Relaxed point defects in NbPdTe4 (P4/mcc)

Each is one defect in a periodic cell, named by the atoms that it adds and removes. Nearby atoms may have rearranged, and its site needn't be the most stable one. Unless it was free, the lattice is the bulk crystal's, which may come from another functional.

One Nb vacancy (Nb7Pd8Te32), relaxed in r2SCAN+rVV10:
47
Lattice="-6.6316 -6.6316 6.9014 -6.6316 6.6316 6.9014 -26.5265 0 13.8027" pbc="T T T"
Te -4.461 0.884 3.501
Nb -6.632 0 5.176
Te -7.516 -2.171 6.851
Te -11.098 -0.952 6.934
Te -8.732 0.967 6.904
Te -7.556 4.598 6.905
Nb -13.263 0 8.627
Te -14.231 -4.531 10.349
Te -12.311 -2.166 10.32
Te -15.429 -0.952 10.32
Te -17.794 0.967 10.349
Te -11.098 0.952 10.32
Te -14.215 2.166 10.32
Te -12.296 4.531 10.349
Pd -16.595 -3.353 10.579
Pd -16.617 3.332 10.579
Nb -13.263 0 11.853
Nb -19.895 0 12.077
Pd -16.542 -3.3 13.575
Pd -16.563 3.278 13.575
Te -18.943 -4.466 13.835
Te -20.862 -2.1 13.806
Te -24.493 -0.924 13.807
Te -17.724 -0.884 13.752
Te -22.066 0.884 13.752
Te -15.297 0.924 13.807
Te -18.928 2.1 13.806
Te -20.847 4.466 13.835
Nb -19.895 0 15.528
Te -25.602 -2.034 17.25
Te -28.56 -0.924 17.25
Te -24.493 0.924 17.25
Te -27.451 2.034 17.25
Te -27.411 -4.461 17.304
Te -22.066 -0.884 17.304
Te -25.642 4.461 17.304
Pd -29.826 -3.278 17.481
Pd -29.805 3.3 17.481
Nb -26.527 0 19.203
Pd -29.88 -3.332 20.477
Pd -29.858 3.353 20.477
Te -32.234 -4.598 20.708
Te -31.058 -0.967 20.707
Te -28.692 0.952 20.736
Te -32.274 2.171 20.654
Nb -33.158 0 22.429
Te -35.259 -0.967 24.152
